Relaxed structures from a DFT study of F at the coincidence interface of Ir(111) with two sheets of graphene

They can include metastable forms and reference structures, such as a clean host or a free molecule. Learned potentials proposed many of the starting structures, and made any amorphous part.

A slab (C64FIr78), relaxed in r2SCAN+rVV10 with the first 45 atoms held:
143
Lattice="9.4881 2.3477 0 -6.7772 7.0431 0 0 0 30.78" pbc="T T F"
C 3.389 1.554 9.831
C 5.76 2.142 9.831
C 3.05 2.923 9.815
C 1.695 3.314 9.831
C 5.421 3.511 9.815
C 4.066 3.901 9.806
C 6.437 4.489 9.831
C 1.356 4.683 9.834
C 3.727 5.27 9.815
C 2.372 5.661 9.831
C 6.098 5.858 9.834
C 4.743 6.248 9.831
C -2.033 8.207 9.834
C 1.017 0.967 9.86
C 0.678 2.336 9.852
C -0.678 2.728 9.856
C 8.132 2.728 9.86
C -1.017 4.097 9.853
C 7.792 4.097 9.852
C -2.373 4.488 9.854
C 0 5.075 9.854
C -2.712 5.858 9.853
C -4.067 6.249 9.856
C -0.339 6.445 9.853
C -1.695 6.837 9.854
C 2.033 7.031 9.852
C 0.677 7.423 9.856
C -4.405 7.619 9.852
C 4.404 7.618 9.852
C 3.049 8.009 9.86
C 0.338 8.793 9.852
C 2.71 9.379 9.871
Ir -1.356 2.334 13.305
Ir 1.353 2.339 13.306
Ir 4.063 2.337 13.309
Ir 6.775 2.333 13.306
Ir -2.71 4.682 13.305
Ir 0 4.686 13.305
Ir 2.712 4.686 13.309
Ir 5.422 4.681 13.309
Ir -4.069 7.033 13.305
Ir -1.358 7.031 13.305
Ir 1.357 7.033 13.305
Ir 4.069 7.032 13.306
Ir 2.71 9.379 13.304
C -0.322 1.28 6.485
C 2.05 1.867 6.482
C 0.694 2.259 6.484
C 4.422 2.454 6.478
C 3.066 2.845 6.478
C -2.017 3.041 6.483
C 6.794 3.041 6.482
C 5.438 3.432 6.478
C 0.355 3.628 6.483
C -1 4.019 6.484
C 7.81 4.019 6.484
C 2.727 4.215 6.478
C 1.372 4.606 6.481
C -3.711 4.802 6.483
C 5.099 4.802 6.478
C 3.744 5.193 6.478
C -1.339 5.389 6.484
C -2.694 5.78 6.484
C 6.116 5.78 6.481
C 1.033 5.976 6.483
C -0.322 6.367 6.484
C -5.405 6.563 6.485
C 3.405 6.563 6.481
C 2.05 6.954 6.483
C -3.033 7.15 6.483
C -4.389 7.541 6.484
C 4.422 7.541 6.483
C -0.661 7.737 6.483
C -2.017 8.128 6.481
C 1.711 8.324 6.485
C 0.355 8.715 6.484
C 2.728 9.302 6.486
Ir 0.002 1.554 15.48
Ir 2.711 1.553 15.476
Ir 5.422 1.554 15.475
Ir -1.355 3.902 15.474
Ir 1.355 3.902 15.475
Ir 4.066 3.902 15.478
Ir 6.778 3.903 15.476
Ir -5.423 6.249 15.48
Ir -2.711 6.25 15.474
Ir 0.001 6.25 15.474
Ir 2.71 6.25 15.476
Ir 5.422 6.251 15.475
Ir 1.356 8.599 15.48
Ir 1.356 0.773 17.677
Ir -2.71 3.122 17.678
Ir -0.002 3.123 17.678
Ir 2.71 3.121 17.676
Ir 5.422 3.12 17.676
Ir 8.132 3.122 17.677
Ir -4.064 5.468 17.678
Ir -1.356 5.469 17.679
Ir 1.353 5.468 17.678
Ir 4.067 5.469 17.676
Ir -2.71 7.815 17.678
Ir -0.002 7.814 17.678
Ir 2.71 7.816 17.677
Ir -1.354 2.334 19.9
Ir 1.357 2.337 19.905
Ir 4.068 2.335 19.901
Ir 6.778 2.337 19.904
Ir -2.709 4.685 19.907
Ir 0 4.685 19.907
Ir 2.711 4.685 19.901
Ir 5.424 4.685 19.901
Ir -4.068 7.033 19.899
Ir -1.355 7.031 19.908
Ir 1.358 7.033 19.899
Ir 4.067 7.032 19.905
Ir 2.712 9.38 19.912
Ir -0.001 1.559 22.1
Ir 2.711 1.553 22.098
Ir 5.42 1.551 22.104
Ir -1.355 3.918 22.134
Ir 1.354 3.907 22.104
Ir 4.067 3.903 22.101
Ir 6.78 3.903 22.098
Ir -2.698 6.243 22.134
Ir -0.012 6.244 22.134
Ir -5.417 6.251 22.1
Ir 2.71 6.252 22.098
Ir 5.427 6.251 22.104
Ir 1.355 8.594 22.1
Ir 1.357 0.773 24.271
Ir -2.724 3.099 24.267
Ir 0.02 3.101 24.267
Ir 2.713 3.121 24.273
Ir 5.424 3.122 24.274
Ir 8.135 3.122 24.271
Ir -4.091 5.463 24.268
Ir -1.354 5.469 24.337
Ir 1.382 5.468 24.266
Ir 4.067 5.469 24.273
Ir -2.722 7.84 24.266
Ir 0.011 7.842 24.267
Ir 2.711 7.817 24.271
F -1.354 5.469 26.279

A slab (C64FIr78), relaxed in r2SCAN+rVV10 with the first 45 atoms held:
143
Lattice="9.4881 2.3477 0 -6.7772 7.0431 0 0 0 30.78" pbc="T T F"
C 3.389 1.554 9.831
C 5.76 2.142 9.831
C 3.05 2.923 9.815
C 1.695 3.314 9.831
C 5.421 3.511 9.815
C 4.066 3.901 9.806
C 6.437 4.489 9.831
C 1.356 4.683 9.834
C 3.727 5.27 9.815
C 2.372 5.661 9.831
C 6.098 5.858 9.834
C 4.743 6.248 9.831
C -2.033 8.207 9.834
C 1.017 0.967 9.86
C 0.678 2.336 9.852
C -0.678 2.728 9.856
C 8.132 2.728 9.86
C -1.017 4.097 9.853
C 7.792 4.097 9.852
C -2.373 4.488 9.854
C 0 5.075 9.854
C -2.712 5.858 9.853
C -4.067 6.249 9.856
C -0.339 6.445 9.853
C -1.695 6.837 9.854
C 2.033 7.031 9.852
C 0.677 7.423 9.856
C -4.405 7.619 9.852
C 4.404 7.618 9.852
C 3.049 8.009 9.86
C 0.338 8.793 9.852
C 2.71 9.379 9.871
Ir -1.356 2.334 13.305
Ir 1.353 2.339 13.306
Ir 4.063 2.337 13.309
Ir 6.775 2.333 13.306
Ir -2.71 4.682 13.305
Ir 0 4.686 13.305
Ir 2.712 4.686 13.309
Ir 5.422 4.681 13.309
Ir -4.069 7.033 13.305
Ir -1.358 7.031 13.305
Ir 1.357 7.033 13.305
Ir 4.069 7.032 13.306
Ir 2.71 9.379 13.304
C -0.327 1.327 6.485
C 2.045 1.913 6.481
C 0.689 2.305 6.483
C 4.417 2.5 6.478
C 3.062 2.892 6.478
C -2.022 3.087 6.483
C 6.789 3.087 6.481
C 5.434 3.478 6.478
C 0.351 3.674 6.483
C -1.005 4.065 6.484
C 7.806 4.065 6.483
C 2.723 4.261 6.477
C 1.367 4.652 6.481
C -3.716 4.848 6.482
C 5.095 4.848 6.477
C 3.739 5.239 6.477
C -1.344 5.435 6.484
C -2.699 5.826 6.484
C 6.111 5.826 6.481
C 1.028 6.022 6.482
C -0.327 6.413 6.484
C -5.41 6.609 6.485
C 3.4 6.609 6.481
C 2.045 7 6.483
C -3.038 7.196 6.483
C -4.394 7.587 6.483
C 4.417 7.587 6.483
C -0.666 7.783 6.482
C -2.022 8.174 6.481
C 1.706 8.37 6.485
C 0.351 8.761 6.483
C 2.723 9.348 6.486
Ir 0.001 1.553 15.476
Ir 2.709 1.553 15.475
Ir 5.422 1.553 15.474
Ir -1.354 3.902 15.477
Ir 1.356 3.902 15.474
Ir 4.065 3.902 15.483
Ir 6.779 3.901 15.474
Ir -5.421 6.249 15.476
Ir -2.711 6.25 15.476
Ir 0.002 6.249 15.48
Ir 5.423 6.249 15.476
Ir 2.713 6.251 15.476
Ir 1.357 8.597 15.475
Ir 1.356 0.772 17.679
Ir -2.709 3.118 17.679
Ir -0.001 3.116 17.676
Ir 2.714 3.12 17.675
Ir 5.424 3.12 17.678
Ir 8.133 3.12 17.679
Ir -4.066 5.467 17.678
Ir -1.356 5.468 17.679
Ir 1.355 5.469 17.675
Ir 4.07 5.467 17.68
Ir -2.709 7.817 17.677
Ir 0 7.817 17.676
Ir 2.71 7.817 17.677
Ir -1.345 2.336 19.907
Ir 1.365 2.339 19.896
Ir 4.065 2.338 19.908
Ir 6.781 2.335 19.897
Ir -2.709 4.685 19.902
Ir 0.005 4.684 19.911
Ir 2.71 4.685 19.899
Ir 5.419 4.682 19.909
Ir -4.066 7.033 19.904
Ir -1.354 7.031 19.902
Ir 1.36 7.03 19.903
Ir 4.069 7.029 19.903
Ir 2.717 9.381 19.906
Ir 2.711 1.549 22.105
Ir 5.425 1.556 22.107
Ir -1.351 3.897 22.098
Ir 1.365 3.891 22.097
Ir 6.781 3.901 22.087
Ir -5.421 6.246 22.105
Ir -2.71 6.246 22.102
Ir 2.714 6.244 22.098
Ir 5.422 6.249 22.099
Ir 0.004 6.251 22.104
Ir 1.357 8.601 22.106
Ir -0.02 1.536 22.153
Ir 4.094 3.882 22.155
Ir 0.008 7.754 24.245
Ir 1.363 0.771 24.28
Ir 0.014 3.128 24.274
Ir 2.71 3.11 24.278
Ir 5.422 3.142 24.301
Ir 8.137 3.144 24.301
Ir -2.709 3.163 24.251
Ir -4.066 5.471 24.278
Ir -1.347 5.463 24.272
Ir 1.36 5.457 24.271
Ir 4.061 5.479 24.274
Ir -2.718 7.797 24.272
Ir 2.726 7.8 24.271
F 6.789 2.935 26.001

A slab (C64FIr78), relaxed in r2SCAN+rVV10 with the first 45 atoms held:
143
Lattice="9.4881 2.3477 0 -6.7772 7.0431 0 0 0 30.78" pbc="T T F"
C 3.389 1.554 9.831
C 5.76 2.142 9.831
C 3.05 2.923 9.815
C 1.695 3.314 9.831
C 5.421 3.511 9.815
C 4.066 3.901 9.806
C 6.437 4.489 9.831
C 1.356 4.683 9.834
C 3.727 5.27 9.815
C 2.372 5.661 9.831
C 6.098 5.858 9.834
C 4.743 6.248 9.831
C -2.033 8.207 9.834
C 1.017 0.967 9.86
C 0.678 2.336 9.852
C -0.678 2.728 9.856
C 8.132 2.728 9.86
C -1.017 4.097 9.853
C 7.792 4.097 9.852
C -2.373 4.488 9.854
C 0 5.075 9.854
C -2.712 5.858 9.853
C -4.067 6.249 9.856
C -0.339 6.445 9.853
C -1.695 6.837 9.854
C 2.033 7.031 9.852
C 0.677 7.423 9.856
C -4.405 7.619 9.852
C 4.404 7.618 9.852
C 3.049 8.009 9.86
C 0.338 8.793 9.852
C 2.71 9.379 9.871
Ir -1.356 2.334 13.305
Ir 1.353 2.339 13.306
Ir 4.063 2.337 13.309
Ir 6.775 2.333 13.306
Ir -2.71 4.682 13.305
Ir 0 4.686 13.305
Ir 2.712 4.686 13.309
Ir 5.422 4.681 13.309
Ir -4.069 7.033 13.305
Ir -1.358 7.031 13.305
Ir 1.357 7.033 13.305
Ir 4.069 7.032 13.306
Ir 2.71 9.379 13.304
C 0.041 0.014 6.487
C 2.413 0.601 6.485
C 4.785 1.188 6.482
C -0.298 1.383 6.487
C -1.653 1.775 6.485
C 7.157 1.775 6.485
C 2.074 1.97 6.483
C 0.719 2.362 6.485
C 4.446 2.557 6.479
C 3.091 2.949 6.479
C -1.992 3.144 6.484
C 6.818 3.144 6.483
C -3.348 3.535 6.483
C 5.463 3.535 6.479
C 0.38 3.731 6.484
C -0.976 4.122 6.486
C 2.752 4.318 6.479
C 1.396 4.709 6.482
C -3.687 4.905 6.484
C 5.124 4.905 6.479
C -5.042 5.296 6.485
C 3.768 5.296 6.479
C -1.315 5.492 6.486
C -2.67 5.883 6.486
C 1.057 6.079 6.484
C -0.298 6.47 6.486
C -5.381 6.666 6.486
C 3.43 6.666 6.483
C 2.074 7.057 6.485
C -3.009 7.253 6.484
C -0.637 7.84 6.484
C 1.735 8.427 6.487
Ir 0.001 1.554 15.477
Ir 2.71 1.555 15.479
Ir 5.422 1.555 15.474
Ir -1.354 3.901 15.475
Ir 1.356 3.903 15.477
Ir 4.068 3.901 15.482
Ir 6.78 3.902 15.476
Ir -2.711 6.25 15.475
Ir -5.422 6.251 15.474
Ir -0.001 6.25 15.473
Ir 2.711 6.251 15.475
Ir 5.423 6.25 15.474
Ir 1.354 8.598 15.482
Ir 1.356 0.771 17.68
Ir -2.712 3.123 17.677
Ir 0 3.121 17.678
Ir 2.71 3.122 17.68
Ir 5.421 3.123 17.675
Ir 8.135 3.121 17.681
Ir -4.066 5.469 17.678
Ir -1.356 5.468 17.677
Ir 1.356 5.47 17.678
Ir 4.065 5.471 17.676
Ir -2.712 7.813 17.676
Ir 0.003 7.816 17.674
Ir 2.712 7.817 17.679
Ir -1.354 2.335 19.903
Ir 1.356 2.339 19.903
Ir 4.07 2.339 19.911
Ir 6.774 2.339 19.899
Ir -2.706 4.688 19.905
Ir -0.001 4.688 19.903
Ir 2.711 4.686 19.902
Ir 5.425 4.684 19.903
Ir -4.057 7.033 19.908
Ir -1.348 7.036 19.896
Ir 1.353 7.036 19.908
Ir 4.068 7.032 19.897
Ir 2.707 9.38 19.91
Ir 5.431 1.546 22.097
Ir -0.001 1.556 22.1
Ir 2.713 1.552 22.098
Ir -1.356 3.901 22.104
Ir 1.355 3.901 22.102
Ir 4.069 3.906 22.104
Ir 6.779 3.898 22.098
Ir -0.001 6.247 22.105
Ir -5.42 6.251 22.087
Ir 2.713 6.254 22.107
Ir 5.422 6.256 22.105
Ir -2.732 6.234 22.152
Ir 1.381 8.58 22.155
Ir 4.072 5.41 24.245
Ir 1.356 0.819 24.251
Ir -2.697 3.108 24.271
Ir -0.001 3.126 24.278
Ir 2.718 3.118 24.272
Ir 5.425 3.112 24.271
Ir 8.126 3.134 24.273
Ir -4.062 5.495 24.3
Ir -1.35 5.469 24.28
Ir 1.346 5.452 24.272
Ir -2.698 7.826 24.274
Ir -0.003 7.808 24.277
Ir 2.711 7.84 24.302
F 4.058 7.633 26.001

A slab (C64FIr78), relaxed in r2SCAN+rVV10 with the first 45 atoms held:
143
Lattice="9.4881 2.3477 0 -6.7772 7.0431 0 0 0 30.78" pbc="T T F"
C 3.389 1.554 9.831
C 5.76 2.142 9.831
C 3.05 2.923 9.815
C 1.695 3.314 9.831
C 5.421 3.511 9.815
C 4.066 3.901 9.806
C 6.437 4.489 9.831
C 1.356 4.683 9.834
C 3.727 5.27 9.815
C 2.372 5.661 9.831
C 6.098 5.858 9.834
C 4.743 6.248 9.831
C -2.033 8.207 9.834
C 1.017 0.967 9.86
C 0.678 2.336 9.852
C -0.678 2.728 9.856
C 8.132 2.728 9.86
C -1.017 4.097 9.853
C 7.792 4.097 9.852
C -2.373 4.488 9.854
C 0 5.075 9.854
C -2.712 5.858 9.853
C -4.067 6.249 9.856
C -0.339 6.445 9.853
C -1.695 6.837 9.854
C 2.033 7.031 9.852
C 0.677 7.423 9.856
C -4.405 7.619 9.852
C 4.404 7.618 9.852
C 3.049 8.009 9.86
C 0.338 8.793 9.852
C 2.71 9.379 9.871
Ir -1.356 2.334 13.305
Ir 1.353 2.339 13.306
Ir 4.063 2.337 13.309
Ir 6.775 2.333 13.306
Ir -2.71 4.682 13.305
Ir 0 4.686 13.305
Ir 2.712 4.686 13.309
Ir 5.422 4.681 13.309
Ir -4.069 7.033 13.305
Ir -1.358 7.031 13.305
Ir 1.357 7.033 13.305
Ir 4.069 7.032 13.306
Ir 2.71 9.379 13.304
F 0.316 3.703 4.545
C 0.318 3.704 6.062
C 0.662 2.315 6.398
C -1.057 4.101 6.398
C 1.35 4.697 6.395
C -0.353 1.357 6.469
C 2.007 1.941 6.466
C 4.379 2.532 6.488
C 3.032 2.921 6.456
C -2.053 3.124 6.467
C 6.761 3.122 6.492
C 5.4 3.512 6.499
C 7.771 4.094 6.462
C 2.687 4.296 6.462
C -3.748 4.878 6.542
C 5.063 4.877 6.524
C 3.707 5.271 6.524
C -1.379 5.459 6.468
C -2.732 5.855 6.531
C 6.079 5.857 6.527
C 1.001 6.048 6.467
C -0.36 6.446 6.462
C -5.442 6.639 6.545
C 3.368 6.639 6.541
C 2.014 7.029 6.53
C -3.07 7.226 6.53
C -4.427 7.616 6.53
C -0.697 7.806 6.493
C -2.056 8.202 6.502
C 1.673 8.4 6.532
C 0.321 8.79 6.505
C 2.692 9.378 6.533
C 4.385 7.617 6.552
Ir 0 1.554 15.477
Ir 2.71 1.554 15.477
Ir 5.422 1.554 15.476
Ir -1.355 3.902 15.475
Ir 1.355 3.903 15.476
Ir 4.066 3.902 15.478
Ir 6.778 3.902 15.477
Ir -2.711 6.25 15.475
Ir -5.422 6.25 15.477
Ir 0 6.251 15.475
Ir 2.711 6.251 15.477
Ir 5.422 6.25 15.476
Ir 1.356 8.598 15.477
Ir 1.355 0.773 17.678
Ir -2.711 3.121 17.677
Ir 0 3.121 17.678
Ir 2.711 3.121 17.678
Ir 5.422 3.121 17.678
Ir 8.133 3.121 17.678
Ir -4.066 5.469 17.678
Ir -1.356 5.469 17.677
Ir 1.355 5.469 17.677
Ir 4.066 5.469 17.678
Ir -2.711 7.816 17.677
Ir 0 7.816 17.678
Ir 2.711 7.816 17.678
Ir -1.354 2.336 19.904
Ir 1.357 2.337 19.904
Ir 4.067 2.337 19.904
Ir 6.779 2.337 19.904
Ir -2.709 4.684 19.903
Ir 0.001 4.684 19.904
Ir 2.712 4.684 19.904
Ir 5.423 4.684 19.904
Ir -4.065 7.032 19.904
Ir -1.354 7.032 19.904
Ir 1.357 7.032 19.904
Ir 4.068 7.032 19.904
Ir 2.712 9.38 19.904
Ir 0.001 1.555 22.108
Ir 2.712 1.555 22.107
Ir 5.423 1.555 22.107
Ir -1.355 3.903 22.107
Ir 1.356 3.903 22.107
Ir 4.067 3.903 22.107
Ir 6.778 3.903 22.107
Ir -5.421 6.251 22.108
Ir -2.71 6.251 22.107
Ir 0.001 6.25 22.107
Ir 2.712 6.25 22.107
Ir 5.423 6.251 22.107
Ir 1.356 8.598 22.108
Ir 1.357 0.774 24.275
Ir -2.709 3.121 24.275
Ir 0.002 3.122 24.275
Ir 2.713 3.122 24.275
Ir 5.423 3.122 24.275
Ir 8.134 3.122 24.275
Ir -4.065 5.469 24.275
Ir -1.354 5.469 24.275
Ir 1.357 5.469 24.275
Ir 4.068 5.469 24.275
Ir -2.709 7.817 24.275
Ir 0.002 7.817 24.275
Ir 2.713 7.817 24.275

A slab (C64Ir78), relaxed in r2SCAN+rVV10 with the first 45 atoms held:
142
Lattice="9.4881 2.3477 0 -6.7772 7.0431 0 0 0 30.78" pbc="T T F"
C 3.389 1.554 9.831
C 5.76 2.142 9.831
C 3.05 2.923 9.815
C 1.695 3.314 9.831
C 5.421 3.511 9.815
C 4.066 3.901 9.806
C 6.437 4.489 9.831
C 1.356 4.683 9.834
C 3.727 5.27 9.815
C 2.372 5.661 9.831
C 6.098 5.858 9.834
C 4.743 6.248 9.831
C -2.033 8.207 9.834
C 1.017 0.967 9.86
C 0.678 2.336 9.852
C -0.678 2.728 9.856
C 8.132 2.728 9.86
C -1.017 4.097 9.853
C 7.792 4.097 9.852
C -2.373 4.488 9.854
C 0 5.075 9.854
C -2.712 5.858 9.853
C -4.067 6.249 9.856
C -0.339 6.445 9.853
C -1.695 6.837 9.854
C 2.033 7.031 9.852
C 0.677 7.423 9.856
C -4.405 7.619 9.852
C 4.404 7.618 9.852
C 3.049 8.009 9.86
C 0.338 8.793 9.852
C 2.71 9.379 9.871
Ir -1.356 2.334 13.305
Ir 1.353 2.339 13.306
Ir 4.063 2.337 13.309
Ir 6.775 2.333 13.306
Ir -2.71 4.682 13.305
Ir 0 4.686 13.305
Ir 2.712 4.686 13.309
Ir 5.422 4.681 13.309
Ir -4.069 7.033 13.305
Ir -1.358 7.031 13.305
Ir 1.357 7.033 13.305
Ir 4.069 7.032 13.306
Ir 2.71 9.379 13.304
C -0.003 0.03 6.511
C 2.369 0.617 6.507
C 4.741 1.204 6.504
C -0.342 1.4 6.51
C -1.697 1.791 6.508
C 7.113 1.791 6.507
C 2.03 1.987 6.505
C 0.675 2.378 6.507
C 4.402 2.574 6.5
C 3.047 2.965 6.5
C -2.036 3.16 6.507
C 6.774 3.16 6.505
C -3.392 3.552 6.505
C 5.419 3.552 6.5
C 0.336 3.747 6.507
C -1.02 4.139 6.508
C 2.708 4.334 6.5
C 1.353 4.726 6.505
C -3.73 4.921 6.507
C 5.08 4.921 6.5
C -5.086 5.312 6.508
C 3.725 5.312 6.501
C -1.358 5.508 6.508
C -2.714 5.899 6.508
C 1.014 6.095 6.507
C -0.342 6.486 6.508
C -5.425 6.682 6.51
C 3.386 6.682 6.505
C 2.03 7.073 6.508
C -3.053 7.269 6.506
C -0.681 7.856 6.506
C 1.691 8.443 6.51
Ir 0 1.554 15.477
Ir 2.71 1.554 15.477
Ir 5.422 1.554 15.476
Ir -1.355 3.902 15.476
Ir 1.355 3.902 15.476
Ir 4.067 3.902 15.478
Ir 6.778 3.901 15.477
Ir -2.711 6.25 15.475
Ir -5.422 6.25 15.477
Ir 0.001 6.25 15.476
Ir 2.711 6.251 15.477
Ir 5.422 6.25 15.476
Ir 1.356 8.598 15.477
Ir 1.355 0.773 17.679
Ir -2.711 3.121 17.678
Ir 0 3.121 17.678
Ir 2.711 3.121 17.678
Ir 5.422 3.121 17.678
Ir 8.133 3.12 17.679
Ir -4.066 5.468 17.678
Ir -1.355 5.468 17.677
Ir 1.355 5.468 17.678
Ir 4.066 5.468 17.678
Ir -2.711 7.816 17.678
Ir 0 7.816 17.678
Ir 2.711 7.816 17.679
Ir -1.354 2.336 19.904
Ir 1.357 2.336 19.904
Ir 4.068 2.336 19.904
Ir 6.779 2.336 19.904
Ir -2.709 4.684 19.904
Ir 0.002 4.684 19.904
Ir 2.712 4.684 19.904
Ir 5.424 4.684 19.904
Ir -4.065 7.031 19.904
Ir -1.354 7.031 19.904
Ir 1.357 7.032 19.904
Ir 4.068 7.032 19.904
Ir 2.713 9.379 19.905
Ir 0.001 1.555 22.108
Ir 2.712 1.555 22.107
Ir 5.423 1.555 22.107
Ir -1.354 3.903 22.108
Ir 1.357 3.902 22.107
Ir 4.068 3.902 22.107
Ir 6.778 3.902 22.107
Ir -2.709 6.25 22.108
Ir 0.001 6.25 22.108
Ir 2.712 6.25 22.107
Ir -5.42 6.25 22.108
Ir 5.423 6.25 22.107
Ir 1.357 8.598 22.108
Ir 1.358 0.773 24.275
Ir -2.709 3.121 24.275
Ir 0.002 3.121 24.275
Ir 2.713 3.121 24.275
Ir 5.424 3.121 24.275
Ir 8.135 3.121 24.275
Ir -4.064 5.469 24.275
Ir -1.353 5.469 24.276
Ir 1.358 5.469 24.275
Ir 4.068 5.469 24.275
Ir -2.709 7.817 24.275
Ir 0.002 7.816 24.275
Ir 2.713 7.816 24.276
